Relaxed structures from a DFT study of interstitial N at the 30° Shockley partial in Ge (Fd-3m)

They can include metastable forms and reference structures, such as a clean host or a free molecule. Learned potentials proposed many of the starting structures, and made any amorphous part.

The defect in the dipole's cell (Ge576N, charge -1), relaxed in r2SCAN:
577
Lattice="21.4749 -19.7064 0.976 20.3655 19.7064 -0.8394 0 0 16.0607" pbc="T T T"
Ge 12.512 9.42 -0.344
Ge 28.773 10.257 -0.267
Ge 17.227 6.144 -0.165
Ge 26.502 6.959 -0.171
Ge 19.524 9.418 -0.154
Ge 26.475 9.41 -0.189
Ge 14.849 10.242 -0.224
Ge 14.865 12.715 -0.212
Ge 17.284 3.686 -0.092
Ge 24.259 3.683 -0.063
Ge 24.196 6.138 -0.126
Ge 19.549 6.959 -0.133
Ge 21.845 10.235 -0.145
Ge 21.848 12.694 -0.121
Ge 17.209 13.518 -0.141
Ge 24.165 13.514 -0.143
Ge 17.263 15.98 -0.072
Ge 24.201 15.972 -0.081
Ge 21.955 2.859 -0.043
Ge 19.605 16.807 -0.037
Ge 19.759 -0.416 0.091
Ge 15.203 0.404 0.075
Ge 22.061 0.403 0.074
Ge 12.938 -0.429 0.155
Ge 12.972 -2.899 0.288
Ge 26.918 -2.865 0.272
Ge 29.314 -6.983 0.418
Ge 31.693 -3.679 0.433
Ge 10.748 -6.299 0.465
Ge 31.638 -6.145 0.514
Ge 10.742 -3.893 0.46
Ge 33.613 -0.403 0.468
Ge 8.41 -7.019 0.589
Ge 6.138 -2.892 0.701
Ge 34.029 -2.839 0.666
Ge 6.197 -0.407 0.874
Ge 3.939 0.427 0.971
Ge 41.265 -0.427 1.114
Ge 38.972 0.415 1.142
Ge 4.228 2.885 1.199
Ge 6.599 3.685 1.279
Ge 6.646 6.151 1.366
Ge 34.572 3.743 1.501
Ge 34.589 6.187 1.545
Ge 8.996 6.937 1.578
Ge 11.346 10.267 1.636
Ge 13.714 6.135 1.743
Ge 29.966 7.011 1.697
Ge 29.946 9.451 1.708
Ge 9.599 -0.651 1.794
Ge 11.437 2.81 1.752
Ge 32.263 3.008 1.81
Ge 13.758 3.67 1.831
Ge 27.677 6.149 1.825
Ge 16.042 6.96 1.824
Ge 16.026 9.424 1.795
Ge 18.356 10.239 1.848
Ge 25.316 10.227 1.825
Ge 25.313 12.677 1.844
Ge 18.466 2.862 1.94
Ge 25.436 2.863 1.946
Ge 20.78 3.68 1.949
Ge 27.732 3.693 1.891
Ge 20.718 6.136 1.885
Ge 23.032 6.954 1.88
Ge 23.004 9.409 1.859
Ge 18.367 12.702 1.87
Ge 20.694 13.519 1.894
Ge 23.067 16.805 1.949
Ge 25.581 0.406 2.035
Ge 20.742 15.979 1.962
Ge 16.295 -0.419 2.135
Ge 23.276 -0.418 2.069
Ge 30.25 -0.399 2.098
Ge 11.75 0.383 2.135
Ge 18.596 0.407 2.095
Ge 18.748 -16.816 2.19
Ge 21.074 -15.987 2.17
Ge 21.134 -13.527 2.247
Ge 21.08 -3.689 2.21
Ge 16.427 -2.875 2.226
Ge 23.395 -2.873 2.216
Ge 16.523 -12.686 2.305
Ge 23.461 -12.709 2.261
Ge 16.526 -10.236 2.334
Ge 23.482 -10.246 2.295
Ge 18.838 -9.418 2.292
Ge 25.812 -9.433 2.341
Ge 18.818 -6.963 2.279
Ge 25.808 -6.967 2.323
Ge 14.176 -6.163 2.348
Ge 21.132 -6.146 2.268
Ge 14.134 -3.709 2.292
Ge 28.124 -3.675 2.318
N 33.926 0.001 2.303
Ge 28.138 -6.146 2.401
Ge 9.582 -3.007 2.433
Ge 30.465 -2.848 2.378
Ge 30.491 -10.284 2.507
Ge 11.899 -9.458 2.464
Ge 11.885 -7.019 2.484
Ge 32.833 -6.955 2.56
Ge 7.254 -6.214 2.614
Ge 35.16 -6.101 2.739
Ge 7.276 -3.776 2.653
Ge 35.175 -3.608 2.76
Ge 7.575 0.376 2.797
Ge 32.289 0.754 2.782
Ge 37.553 -2.883 2.899
Ge 2.821 -0.429 2.972
Ge 0.536 0.416 3.025
Ge 37.671 -0.41 3.06
Ge 7.801 2.823 3.268
Ge 35.381 0.486 3.357
Ge 35.674 2.944 3.508
Ge 10.177 6.078 3.622
Ge 33.436 7.011 3.578
Ge 10.174 3.582 3.684
Ge 31.09 6.32 3.734
Ge 12.513 6.937 3.722
Ge 12.515 9.422 3.671
Ge 28.79 10.242 3.744
Ge 31.101 3.921 3.765
Ge 17.222 6.138 3.849
Ge 26.513 6.966 3.837
Ge 26.482 9.417 3.822
Ge 14.846 10.26 3.779
Ge 14.852 12.741 3.782
Ge 14.956 2.853 3.883
Ge 28.888 2.883 3.905
Ge 17.279 3.678 3.924
Ge 24.265 3.681 3.947
Ge 24.207 6.137 3.885
Ge 19.545 6.955 3.881
Ge 19.525 9.415 3.857
Ge 21.846 10.234 3.867
Ge 21.857 12.694 3.888
Ge 17.196 13.535 3.87
Ge 24.177 13.514 3.867
Ge 17.238 16.002 3.937
Ge 24.222 15.973 3.925
Ge 28.942 0.404 4.026
Ge 21.962 2.86 3.967
Ge 19.58 16.815 3.974
Ge 19.808 -0.414 4.091
Ge 26.668 -0.413 4.097
Ge 15.082 0.401 4.122
Ge 22.108 0.406 4.072
Ge 22.212 -16.818 4.165
Ge 17.622 -15.965 4.231
Ge 24.553 -15.988 4.19
Ge 17.602 -3.694 4.233
Ge 24.578 -3.694 4.246
Ge 19.906 -2.87 4.205
Ge 12.773 -0.455 4.232
Ge 17.668 -13.511 4.295
Ge 24.617 -13.527 4.272
Ge 19.983 -12.695 4.265
Ge 26.957 -12.716 4.338
Ge 19.996 -10.237 4.297
Ge 22.316 -9.423 4.299
Ge 15.349 -6.969 4.344
Ge 22.299 -6.965 4.285
Ge 24.622 -6.153 4.313
Ge 17.656 -6.147 4.288
Ge 12.975 -2.902 4.309
Ge 26.897 -2.865 4.284
Ge 13.072 -10.264 4.438
Ge 26.986 -10.246 4.364
Ge 15.37 -9.418 4.353
Ge 29.337 -6.949 4.438
Ge 29.326 -9.434 4.486
Ge 10.702 -6.17 4.487
Ge 31.675 -6.094 4.536
Ge 10.686 -3.708 4.49
Ge 31.69 -3.599 4.476
Ge 8.407 -7.018 4.603
Ge 6.182 -2.925 4.704
Ge 34.066 -2.815 4.835
Ge 6.397 -0.459 4.817
Ge 4.095 0.407 4.928
Ge 41.142 -0.413 5.117
Ge 38.822 0.424 5.153
Ge 4.252 2.876 5.199
Ge 32.26 0.713 5.262
Ge 6.614 3.678 5.272
Ge 34.4 -0.401 5.397
Ge 6.657 6.148 5.369
Ge 34.577 3.832 5.533
Ge 34.586 6.255 5.585
Ge 9.003 6.937 5.587
Ge 32.272 3.088 5.726
Ge 11.348 10.27 5.65
Ge 11.408 2.791 5.781
Ge 13.705 6.122 5.762
Ge 27.666 6.159 5.848
Ge 16.036 6.954 5.834
Ge 29.949 7.044 5.774
Ge 16.024 9.423 5.797
Ge 29.939 9.474 5.757
Ge 25.316 10.223 5.84
Ge 18.473 2.86 5.95
Ge 13.743 3.65 5.851
Ge 27.713 3.703 5.899
Ge 20.722 6.135 5.895
Ge 23.035 6.952 5.889
Ge 23.005 9.407 5.871
Ge 18.356 10.237 5.855
Ge 18.37 12.702 5.87
Ge 25.309 12.673 5.863
Ge 20.699 13.52 5.897
Ge 23.077 16.809 5.948
Ge 30.202 -0.362 6.029
Ge 25.422 2.867 5.97
Ge 20.783 3.679 5.961
Ge 20.749 15.981 5.958
Ge 16.333 -0.421 6.1
Ge 23.239 -0.417 6.117
Ge 18.625 0.407 6.075
Ge 25.53 0.411 6.099
Ge 18.734 -16.817 6.213
Ge 21.066 -15.989 6.188
Ge 21.077 -3.688 6.228
Ge 16.432 -2.876 6.232
Ge 23.389 -2.872 6.233
Ge 21.127 -13.527 6.263
Ge 16.533 -12.669 6.323
Ge 23.455 -12.704 6.279
Ge 23.481 -10.242 6.31
Ge 18.842 -9.41 6.311
Ge 18.817 -6.958 6.301
Ge 25.809 -6.961 6.338
Ge 21.13 -6.143 6.287
Ge 14.14 -3.712 6.313
Ge 28.108 -3.663 6.335
Ge 11.582 0.356 6.256
Ge 16.531 -10.222 6.353
Ge 25.812 -9.427 6.359
Ge 11.889 -7.023 6.446
Ge 14.181 -6.164 6.357
Ge 28.14 -6.135 6.415
Ge 30.44 -2.805 6.408
Ge 30.496 -10.282 6.521
Ge 11.899 -9.459 6.452
Ge 32.84 -6.95 6.584
Ge 7.248 -6.221 6.635
Ge 9.551 -2.999 6.581
Ge 7.255 -3.786 6.7
Ge 35.183 -6.15 6.78
Ge 35.215 -3.676 6.853
Ge 37.577 -2.879 6.948
Ge 2.868 -0.421 6.904
Ge 7.399 0.413 6.914
Ge 0.57 0.418 6.96
Ge 37.743 -0.409 7.216
Ge 9.534 -0.647 7.253
Ge 7.766 2.846 7.299
Ge 35.457 0.464 7.418
Ge 35.656 2.932 7.504
Ge 10.169 6.082 7.639
Ge 33.424 7.043 7.613
Ge 10.156 3.589 7.704
Ge 12.508 6.935 7.737
Ge 12.517 9.418 7.684
Ge 31.138 3.77 7.785
Ge 31.123 6.216 7.751
Ge 26.474 9.414 7.842
Ge 14.857 10.232 7.797
Ge 28.77 10.265 7.77
Ge 14.881 12.702 7.808
Ge 14.971 2.85 7.894
Ge 28.867 2.903 7.916
Ge 17.287 3.682 7.933
Ge 17.231 6.139 7.856
Ge 24.194 6.139 7.905
Ge 19.552 6.957 7.892
Ge 26.499 6.963 7.859
Ge 19.528 9.416 7.867
Ge 21.848 10.234 7.88
Ge 21.851 12.693 7.9
Ge 17.221 13.516 7.884
Ge 24.167 13.513 7.881
Ge 24.202 15.971 7.94
Ge 29.038 0.451 8.032
Ge 21.951 2.86 7.987
Ge 24.254 3.685 7.968
Ge 17.281 15.978 7.954
Ge 19.622 16.807 7.989
Ge 19.758 -0.415 8.122
Ge 26.746 -0.407 8.1
Ge 15.207 0.403 8.105
Ge 22.058 0.404 8.104
Ge 22.227 -16.819 8.169
Ge 24.567 -15.992 8.191
Ge 19.898 -2.869 8.224
Ge 12.94 -0.429 8.186
Ge 17.614 -15.975 8.251
Ge 17.661 -13.516 8.316
Ge 24.623 -13.53 8.278
Ge 19.98 -12.7 8.283
Ge 26.964 -12.725 8.346
Ge 19.996 -10.241 8.313
Ge 22.316 -9.423 8.316
Ge 22.302 -6.964 8.301
Ge 17.644 -6.144 8.307
Ge 24.625 -6.148 8.329
Ge 17.594 -3.689 8.251
Ge 24.574 -3.688 8.263
Ge 12.973 -2.899 8.318
Ge 26.895 -2.863 8.305
Ge 26.988 -10.252 8.376
Ge 15.363 -9.418 8.373
Ge 15.338 -6.97 8.364
Ge 13.048 -10.223 8.467
Ge 29.326 -9.435 8.499
Ge 29.332 -6.949 8.454
Ge 10.749 -6.3 8.495
Ge 10.743 -3.893 8.491
Ge 31.671 -3.594 8.497
Ge 8.408 -7.013 8.623
Ge 31.667 -6.092 8.552
Ge 6.139 -2.895 8.725
Ge 34.046 -2.828 8.871
Ge 6.198 -0.409 8.885
Ge 3.941 0.429 8.975
Ge 41.308 -0.428 9.118
Ge 39.033 0.419 9.164
Ge 4.23 2.885 9.224
Ge 6.6 3.685 9.305
Ge 34.251 -0.381 9.377
Ge 6.647 6.152 9.394
Ge 34.565 3.783 9.555
Ge 34.582 6.22 9.59
Ge 8.997 6.936 9.605
Ge 11.349 10.264 9.662
Ge 9.595 -0.651 9.82
Ge 11.437 2.807 9.781
Ge 32.263 3.014 9.802
Ge 13.716 6.129 9.771
Ge 16.048 6.945 9.846
Ge 29.95 7.038 9.752
Ge 16.037 9.404 9.812
Ge 29.938 9.471 9.754
Ge 13.759 3.665 9.86
Ge 27.715 3.705 9.93
Ge 20.718 6.137 9.915
Ge 27.666 6.16 9.863
Ge 23.031 6.955 9.912
Ge 23.003 9.411 9.889
Ge 18.363 10.23 9.872
Ge 25.314 10.229 9.857
Ge 18.38 12.691 9.893
Ge 25.311 12.68 9.874
Ge 20.705 13.513 9.919
Ge 18.466 2.863 9.971
Ge 25.423 2.868 9.982
Ge 20.779 3.68 9.981
Ge 20.757 15.972 9.987
Ge 23.079 16.804 9.975
Ge 23.256 -0.416 10.111
Ge 30.101 -0.386 10.099
Ge 18.599 0.409 10.129
Ge 25.551 0.411 10.088
Ge 18.769 -16.815 10.22
Ge 21.089 -15.984 10.197
Ge 21.075 -3.689 10.242
Ge 23.387 -2.872 10.25
Ge 16.298 -0.418 10.168
Ge 11.747 0.381 10.164
Ge 21.139 -13.525 10.276
Ge 16.526 -12.682 10.343
Ge 23.465 -12.708 10.291
Ge 23.483 -10.246 10.324
Ge 18.838 -9.416 10.324
Ge 18.816 -6.962 10.311
Ge 21.129 -6.145 10.299
Ge 14.134 -3.706 10.324
Ge 16.428 -2.873 10.258
Ge 16.527 -10.232 10.368
Ge 25.812 -9.432 10.372
Ge 25.803 -6.968 10.353
Ge 14.175 -6.159 10.381
Ge 28.132 -6.146 10.434
Ge 28.093 -3.679 10.354
Ge 30.414 -2.82 10.435
Ge 32.254 0.652 10.421
Ge 30.495 -10.284 10.536
Ge 11.894 -9.446 10.506
Ge 11.882 -7.01 10.521
Ge 9.58 -3.007 10.463
Ge 32.846 -6.956 10.592
Ge 7.252 -6.21 10.648
Ge 7.273 -3.772 10.684
Ge 35.198 -6.173 10.78
Ge 35.247 -3.705 10.848
Ge 7.564 0.374 10.822
Ge 37.615 -2.9 10.945
Ge 2.855 -0.43 10.984
Ge 0.584 0.416 11.034
Ge 37.913 -0.439 11.153
Ge 35.66 0.396 11.243
Ge 7.797 2.82 11.296
Ge 35.703 2.878 11.492
Ge 10.175 6.073 11.65
Ge 33.433 7.013 11.622
Ge 10.171 3.578 11.712
Ge 12.512 6.927 11.749
Ge 12.517 9.408 11.697
Ge 31.115 3.878 11.787
Ge 31.097 6.288 11.757
Ge 14.86 10.211 11.802
Ge 28.785 10.25 11.787
Ge 14.885 12.671 11.811
Ge 14.954 2.853 11.915
Ge 28.884 2.884 11.93
Ge 17.221 6.138 11.881
Ge 24.203 6.14 11.921
Ge 19.545 6.955 11.913
Ge 26.508 6.97 11.877
Ge 19.525 9.414 11.889
Ge 26.477 9.422 11.858
Ge 21.846 10.235 11.899
Ge 21.857 12.694 11.921
Ge 17.217 13.504 11.9
Ge 24.176 13.515 11.9
Ge 21.959 2.862 12.003
Ge 17.278 3.678 11.956
Ge 24.262 3.683 11.986
Ge 17.276 15.964 11.976
Ge 24.223 15.974 11.959
Ge 19.611 16.802 12.006
Ge 19.807 -0.412 12.131
Ge 26.667 -0.413 12.138
Ge 22.108 0.408 12.119
Ge 28.94 0.412 12.095
Ge 22.225 -16.817 12.193
Ge 24.561 -15.987 12.218
Ge 19.905 -2.868 12.24
Ge 15.079 0.402 12.154
Ge 17.637 -15.983 12.257
Ge 17.672 -13.525 12.327
Ge 24.621 -13.526 12.301
Ge 19.986 -12.702 12.295
Ge 19.995 -10.243 12.327
Ge 22.315 -9.426 12.329
Ge 22.297 -6.968 12.315
Ge 24.618 -6.155 12.344
Ge 17.655 -6.147 12.32
Ge 17.602 -3.693 12.266
Ge 24.569 -3.696 12.279
Ge 12.973 -2.9 12.34
Ge 26.884 -2.866 12.324
Ge 12.77 -0.453 12.263
Ge 26.96 -12.717 12.367
Ge 26.988 -10.247 12.393
Ge 15.369 -9.418 12.386
Ge 15.348 -6.968 12.376
Ge 13.07 -10.262 12.477
Ge 29.328 -9.436 12.514
Ge 29.34 -6.952 12.466
Ge 10.698 -6.164 12.523
Ge 10.682 -3.703 12.523
Ge 31.702 -3.601 12.498
Ge 8.403 -7.011 12.642
Ge 31.679 -6.097 12.559
Ge 6.182 -2.923 12.738
Ge 34.103 -2.857 12.848
Ge 6.395 -0.457 12.852
Ge 4.092 0.406 12.967
Ge 32.38 0.609 12.991
Ge 34.551 -0.43 13.225
Ge 41.271 -0.432 13.152
Ge 39.006 0.41 13.202
Ge 4.25 2.874 13.232
Ge 6.612 3.674 13.303
Ge 6.654 6.144 13.399
Ge 34.603 3.755 13.541
Ge 34.597 6.197 13.597
Ge 9.001 6.93 13.615
Ge 32.312 2.961 13.687
Ge 11.345 10.255 13.673
Ge 11.405 2.791 13.812
Ge 13.703 6.122 13.794
Ge 29.961 7.016 13.802
Ge 16.025 9.417 13.841
Ge 29.945 9.454 13.785
Ge 13.74 3.651 13.882
Ge 27.722 3.698 13.933
Ge 20.719 6.137 13.93
Ge 27.669 6.153 13.88
Ge 16.035 6.951 13.872
Ge 23.031 6.955 13.924
Ge 23.001 9.409 13.905
Ge 18.357 10.231 13.892
Ge 25.312 10.226 13.875
Ge 18.374 12.693 13.914
Ge 25.306 12.675 13.898
Ge 20.701 13.516 13.936
Ge 30.333 -0.378 14.01
Ge 18.47 2.863 13.985
Ge 25.43 2.864 14.003
Ge 20.781 3.681 13.996
Ge 20.755 15.976 14.003
Ge 23.081 16.808 13.987
Ge 16.33 -0.421 14.133
Ge 18.621 0.409 14.111
Ge 18.76 -16.823 14.244
Ge 21.08 -15.986 14.218
Ge 23.258 -0.416 14.16
Ge 25.559 0.408 14.152
Ge 21.135 -13.526 14.294
Ge 16.532 -12.685 14.35
Ge 23.46 -12.704 14.309
Ge 23.483 -10.242 14.34
Ge 18.84 -9.417 14.341
Ge 18.817 -6.963 14.331
Ge 21.13 -6.146 14.318
Ge 14.138 -3.711 14.344
Ge 21.077 -3.689 14.261
Ge 16.431 -2.876 14.264
Ge 23.391 -2.872 14.269
Ge 11.577 0.357 14.288
Ge 16.529 -10.235 14.381
Ge 25.813 -9.429 14.389
Ge 25.81 -6.963 14.365
Ge 14.18 -6.165 14.388
Ge 28.141 -6.141 14.442
Ge 28.12 -3.668 14.357
Ge 30.457 -2.829 14.44
Ge 30.492 -10.292 14.55
Ge 11.898 -9.46 14.486
Ge 11.887 -7.023 14.479
Ge 32.836 -6.972 14.607
Ge 9.548 -2.996 14.615
Ge 7.244 -6.216 14.671
Ge 7.252 -3.781 14.735
Ge 35.197 -6.219 14.774
Ge 35.236 -3.778 14.835
Ge 37.586 -2.914 14.955
Ge 2.884 -0.423 14.962
Ge 0.592 0.411 15.031
Ge 7.391 0.413 14.954
Ge 37.846 -0.447 15.172
Ge 9.529 -0.644 15.289
Ge 35.581 0.358 15.326
Ge 7.763 2.846 15.332
Ge 35.677 2.839 15.51
Ge 33.438 7.01 15.626
Ge 10.154 3.589 15.736
Ge 10.167 6.082 15.671
Ge 31.179 3.682 15.786
Ge 31.15 6.15 15.758
Ge 12.506 6.937 15.769
Ge 14.969 2.852 15.926
Ge 28.891 2.882 15.938
Ge 26.842 -0.408 16.131
Ge 29.177 0.439 16.058
Ge 22.225 -16.823 16.206
Ge 24.564 -15.996 16.226
Ge 17.606 -15.986 16.272
Ge 17.664 -13.527 16.342
Ge 24.619 -13.536 16.31
Ge 19.981 -12.703 16.311
Ge 19.998 -10.243 16.342
Ge 22.318 -9.423 16.345
Ge 22.307 -6.963 16.33
Ge 17.644 -6.147 16.336
Ge 17.593 -3.692 16.281
Ge 24.59 -3.685 16.292
Ge 19.897 -2.871 16.255
Ge 26.958 -12.735 16.378
Ge 26.979 -10.267 16.406
Ge 15.363 -9.426 16.399
Ge 15.337 -6.975 16.392
Ge 24.631 -6.147 16.358
Ge 13.054 -10.248 16.487
Ge 29.312 -9.458 16.528
